Relaxed surfaces of TeGe2Se (R3m)

Miller indices refer to the conventional cell with roughly a = 3.9 Å, c = 23.8 Å. A slab's termination, or an adsorbate's site, needn't be the most stable one. Unless it was free, the lattice is the bulk crystal's, which may come from another functional.

A (0001) slab (4 Ge, 2 Se and 2 Te atoms), relaxed in r2SCAN+rVV10 with the first 4 atoms held:
8
Lattice="3.8946 0 0 -1.9473 3.3728 0 0 0 26.8769" pbc="T T F"
Ge 1.947 1.124 10.542
Se 0 0 11.818
Te 0 2.249 15.059
Ge 1.947 1.124 16.58
Te 0 0 7.141
Ge 0 2.249 8.661
Ge 0 0 18.469
Se 0 2.249 19.741

A (11-20) slab (14 Ge, 7 Se and 7 Te atoms), relaxed in r2SCAN+rVV10:
28
Lattice="6.7456 0 0 2.2485 7.929 0 0 0 25.9438" pbc="T T F"
Te 6.657 0.204 6.859
Ge 1.966 1.81 7.307
Se 6.849 4.803 7.407
Ge 4.837 3.442 7.463
Te 3.258 0.032 8.935
Ge 5.552 1.39 8.898
Ge 1.226 3.547 9.119
Se 3.451 4.732 9.247
Te 6.693 0.003 10.943
Ge 2.24 1.446 11.001
Ge 4.485 3.361 11.098
Se 6.77 4.619 11.104
Ge 5.6 1.454 12.972
Ge 1.119 3.293 12.972
Se 3.348 4.656 12.972
Te 5.596 7.848 12.972
Ge 4.485 3.361 14.845
Se 6.77 4.619 14.84
Ge 2.24 1.446 14.942
Te 6.693 0.003 15.001
Se 3.451 4.732 16.697
Ge 1.226 3.547 16.824
Te 3.258 0.032 17.008
Ge 5.552 1.39 17.045
Ge 4.837 3.442 18.481
Se 6.849 4.803 18.537
Ge 1.966 1.81 18.637
Te 6.657 0.204 19.085

A (01-15) slab (12 Ge, 6 Se and 6 Te atoms), relaxed in r2SCAN+rVV10 with the first 12 atoms held:
24
Lattice="3.8946 0 0 1.9473 9.7195 0 0 0 30.7288" pbc="T T F"
Ge 1.947 8.378 11.678
Se 1.947 1.893 12.593
Te 1.947 5.837 12.633
Ge 3.895 9.271 13.689
Ge 3.895 6.428 14.43
Se 1.947 9.662 15.344
Te 3.895 3.886 15.384
Ge 1.947 7.32 16.441
Ge 1.947 4.477 17.181
Te 1.947 1.936 18.136
Se 3.895 7.711 18.096
Ge 3.895 5.369 19.192
Te 3.895 0.196 6.925
Ge 1.947 3.147 8.401
Ge 1.947 0.583 8.634
Te 3.895 7.871 9.848
Se 3.895 3.732 9.963
Ge 3.895 1.423 10.998
Ge 3.895 2.591 19.919
Se 1.947 5.905 20.762
Te 3.895 0.275 21.323
Ge 1.947 3.83 22.204
Ge 1.947 1.325 22.894
Se 3.895 4.461 23.567

A (10-14) slab (12 Ge, 6 Se and 6 Te atoms), relaxed in r2SCAN+rVV10 with the first 12 atoms held:
24
Lattice="3.8946 0 0 0 9.1155 0 0 0 31.8178" pbc="T T F"
Te 0 0.02 12.725
Ge 1.947 1.898 12.953
Ge 0 4.098 12.998
Se 1.947 5.762 13.346
Te 1.947 1.684 15.659
Ge 0 3.562 15.886
Ge 1.947 5.762 15.931
Se 0 7.426 16.28
Te 0 3.348 18.593
Ge 1.947 5.226 18.82
Ge 0 7.426 18.865
Se 1.947 9.09 19.214
Ge 0 0.914 7.594
Se 1.947 2.582 7.695
Te 1.947 7.405 9.548
Ge 0 9.104 9.994
Ge 1.947 2.531 10.199
Se 0 4.191 10.478
Te 1.947 5.055 21.554
Ge 1.947 0.271 21.721
Ge 0 6.919 21.731
Se 0 1.786 21.905
Ge 1.947 8.93 24.268
Te 0 7.061 24.452
